Tetragonal Cs2CrF2I4 from first principles

Cs2CrF2I4 was built from Cs2MnF2Cl4 (Fmmm; itself a constructed crystal) by replacing Cl by I, then replacing Mn by Cr.

Method
The geometry is from r2SCAN (VASP, 520 eV cutoff) under symmetry constraints. Values from PBEsol (VASP) and the machine-learned potential PET-OMat-S follow a separate relaxation.

Computing times, on virtual CPUs of a shared Intel Xeon server
Method | k-points | One run
r2SCAN (VASP) | 5×5×5 | not given
PBEsol (VASP) | 5×5×5 | not given
HSE06 (VASP) | 3×3×3 | not given
PET-OMat-S | n/a | under 1 s on 1 CPU
PBEsol+DMFT (w2dynamics) | 6×6×6 | 15 min on 8 CPUs
One run is the wall time to compute the 9-atom cell from scratch, at fixed geometry with those k-points, plus any analysis of its bands, orbitals and charges, which differs between methods. DMFT's k-points and times are for primitive cells, which can have fewer atoms, and one run covers its bands and all the iterations of its loop.

A machine-learned potential finds that this structure, once disturbed, distorts and gains at least 52 meV per atom. r2SCAN tends to overstate a metal's moments. The formation energy's elemental references include the I2 molecule. The density of states is a broadened average over interpolated bands, and can be 20% or more from the value at the Fermi level itself. The spins were started parallel, and another order may lie lower.

Structure
The crystal is tetragonal (I4/mmm). Its primitive cell in fractional coordinates:
a, b, c = 7.953, 7.953, 7.687 Å; α, β, γ = 61.1°, 61.1°, 57.8°
F 0.1605 0.1605 0.8395
F 0.8395 0.8395 0.1605
I 0.7485 0.2515 0.2515
I 0.2515 0.7485 0.7485
I 0.2515 0.7485 0.2515
I 0.7485 0.2515 0.7485
Cr 0 0 0
Cs 0.25 0.25 0.25
Cs 0.75 0.75 0.75

Stability
At 0 K, PET-OMat-S finds a vibration that is very soft or unstable.

Properties
Property | r2SCAN | PBEsol | PET-OMat-S
Formation energy (eV/atom) | −1.748 | −1.571 | n/a
Spin moment per atom (μB) | 0.28 | 0.26 | n/a
Volume per atom (Å³) | 38.12 | 36.78 | 39.69
Density of states at E_F (states/eV per atom) | 1.02 | 0.94 | n/a

It has no band gap in r2SCAN, and the states at the Fermi level are mainly Cr d and I p. Dynamical mean-field theory (PBEsol+DMFT in w2dynamics; U = 5.7 eV and J = 0.7 eV on Cr d; a static U of 12 eV on F p and 3 eV on I p) describes the paramagnet at 600 K. Such results depend on U and J, and some true Mott insulators stay metals. The paramagnet is a metal whose carriers scatter off the localised d electrons of Cr, so no mass enhancement is given. It has unscreened d moments of up to 3.3 μB.